Relaxed surfaces of Pr3Nd2N4 (P-3m1)

Miller indices refer to the conventional cell with roughly a = 3.7 Å, c = 15.4 Å. A slab's termination, or an adsorbate's site, needn't be the most stable one. Unless it was free, the lattice is the bulk crystal's, which may come from another functional.

A (0001) slab (4 N, 2 Nd and 3 Pr atoms), relaxed in RPBE:
9
Lattice="3.6456 0 0 -1.8228 3.1572 0 0 0 27.313" pbc="T T F"
Pr 1.823 1.052 7.739
N 0 0 8.963
Nd 0 2.105 10.683
N 1.823 1.052 12.088
Pr 0 0 13.657
N 0 2.105 15.225
Nd 1.823 1.052 16.63
N 0 0 18.35
Pr 0 2.105 19.574

A (0001) slab with H added as an adsorbate (1 H, 12 N, 6 Nd and 9 Pr atoms), relaxed in RPBE with the first 18 atoms held:
28
Lattice="0 6.3144 0 -5.4685 3.1572 0 0 0 27.313" pbc="T T F"
Pr -1.823 1.052 6.489
Pr -3.646 4.21 6.489
Pr 0 4.21 6.489
N 0 0 7.713
N -1.823 3.157 7.713
N -3.646 6.314 7.713
Nd -3.646 2.105 9.433
Nd 0 2.105 9.433
Nd -1.823 5.262 9.433
N -1.823 1.052 10.838
N -3.646 4.21 10.838
N 0 4.21 10.838
Pr 0 0 12.407
Pr -1.823 3.157 12.407
Pr -3.646 6.314 12.407
N -3.646 2.105 13.975
N 0 2.105 13.975
N -1.823 5.262 13.975
Nd -1.823 1.052 15.388
Nd -3.646 4.21 15.379
Nd 0 4.21 15.379
N -0.045 0.026 17.079
N -1.823 3.105 17.079
N -3.6 6.341 17.079
Pr -3.62 2.09 18.359
Pr -0.025 2.09 18.359
Pr -1.823 5.291 18.359
H -1.823 1.052 19.515

A (0001) slab with H added as an adsorbate (1 H, 12 N, 6 Nd and 9 Pr atoms), relaxed in RPBE with the first 18 atoms held:
28
Lattice="0 6.3144 0 -5.4685 3.1572 0 0 0 27.313" pbc="T T F"
Pr -1.823 1.052 6.489
Pr -3.646 4.21 6.489
Pr 0 4.21 6.489
N 0 0 7.713
N -1.823 3.157 7.713
N -3.646 6.314 7.713
Nd -3.646 2.105 9.433
Nd 0 2.105 9.433
Nd -1.823 5.262 9.433
N -1.823 1.052 10.838
N -3.646 4.21 10.838
N 0 4.21 10.838
Pr 0 0 12.407
Pr -1.823 3.157 12.407
Pr -3.646 6.314 12.407
N -3.646 2.105 13.975
N 0 2.105 13.975
N -1.823 5.262 13.975
Nd -1.823 1.057 15.376
Nd -3.642 4.208 15.376
Nd -0.004 4.208 15.376
N -1.823 3.157 16.981
N 0 0 17.136
N -3.646 6.314 17.136
Pr -3.585 2.14 18.358
Pr -0.061 2.14 18.358
Pr -1.823 5.192 18.358
H -1.823 3.157 19.704

A (0001) slab with OH added as an adsorbate (1 H, 12 N, 6 Nd, 1 O and 9 Pr atoms), relaxed in RPBE with the first 18 atoms held:
29
Lattice="0 6.3144 0 -5.4685 3.1572 0 0 0 27.313" pbc="T T F"
Pr -1.823 1.052 6.489
Pr -3.646 4.21 6.489
Pr 0 4.21 6.489
N 0 0 7.713
N -1.823 3.157 7.713
N -3.646 6.314 7.713
Nd -3.646 2.105 9.433
Nd 0 2.105 9.433
Nd -1.823 5.262 9.433
N -1.823 1.052 10.838
N -3.646 4.21 10.838
N 0 4.21 10.838
Pr 0 0 12.407
Pr -1.823 3.157 12.407
Pr -3.646 6.314 12.407
N -3.646 2.105 13.975
N 0 2.105 13.975
N -1.823 5.262 13.975
Nd -1.823 1.053 15.383
Nd -3.646 4.21 15.37
Nd 0 4.21 15.37
N -0.056 0.033 17.09
N -1.823 3.093 17.089
N -3.59 6.347 17.09
Pr -3.612 2.087 18.365
Pr -0.034 2.087 18.365
Pr -1.823 5.303 18.364
O -1.823 1.052 19.817
H -1.824 1.055 20.784

A (0001) slab with OH added as an adsorbate (1 H, 12 N, 6 Nd, 1 O and 9 Pr atoms), relaxed in RPBE with the first 18 atoms held:
29
Lattice="0 6.3144 0 -5.4685 3.1572 0 0 0 27.313" pbc="T T F"
Pr -1.823 1.052 6.489
Pr -3.646 4.21 6.489
Pr 0 4.21 6.489
N 0 0 7.713
N -1.823 3.157 7.713
N -3.646 6.314 7.713
Nd -3.646 2.105 9.433
Nd 0 2.105 9.433
Nd -1.823 5.262 9.433
N -1.823 1.052 10.838
N -3.646 4.21 10.838
N 0 4.21 10.838
Pr 0 0 12.407
Pr -1.823 3.157 12.407
Pr -3.646 6.314 12.407
N -3.646 2.105 13.975
N 0 2.105 13.975
N -1.823 5.262 13.975
Nd -3.646 4.213 15.382
Nd -5.466 7.366 15.382
Nd -1.825 7.366 15.383
N -3.646 6.315 17.016
N 0 0 17.111
N -1.822 3.157 17.111
Pr -5.43 5.285 18.365
Pr -1.861 5.285 18.364
Pr -3.645 8.376 18.364
O -3.644 6.317 19.869
H -3.643 6.319 20.837
